Relaxed crystal structures

Sn2MoO6 (P42/mnm), relaxed in HSE06:
{"group": "P4_2/mnm", "cell": {"a": 4.712, "c": 9.574}, "sites": [["Sn", "4e", 0, 0, 0.3329], ["Mo", "2a", 0, 0, 0], ["O", "4f", 0.2998, 0.2998, 0], ["O", "8j", 0.3067, 0.3067, 0.3353]]}

CaSe2O6 (P21/c), relaxed in HSE06:
{"group": "P2_1/c", "cell": {"a": 7.104, "b": 12.772, "c": 8.498, "beta": 126.15}, "sites": [["Ca", "4e", 0.1198, 0.0857, 0.2181], ["Se", "4e", 0.2214, 0.1404, 0.8544], ["Se", "4e", 0.4015, 0.6659, 0.757], ["O", "4e", 0.0439, 0.2332, 0.715], ["O", "4e", 0.1278, 0.0263, 0.7572], ["O", "4e", 0.1937, 0.5778, 0.6256], ["O", "4e", 0.2972, 0.1499, 0.075], ["O", "4e", 0.486, 0.1636, 0.8967], ["O", "4e", 0.4006, 0.1033, 0.5457]]}

PbNb2O6 (C2/c), relaxed in HSE06:
{"group": "C2/c", "cell": {"a": 17.179, "b": 4.906, "c": 5.638, "beta": 91.29}, "sites": [["Pb", "4e", 0, 0.249, 0.25], ["Nb", "8f", 0.1711, 0.2424, 0.6785], ["O", "8f", 0.0756, 0.0906, 0.6006], ["O", "8f", 0.1429, 0.4637, 0.923], ["O", "8f", 0.2197, 0.0543, 0.3563]]}
